Relaxed crystal structures

CoBe3 (P4/mmm), relaxed in r2SCAN:
{"group": "P4/mmm", "cell": {"a": 3.388, "c": 2.894}, "sites": [["Co", "1a", 0, 0, 0], ["Be", "1c", 0.5, 0.5, 0], ["Be", "2e", 0, 0.5, 0.5]]}
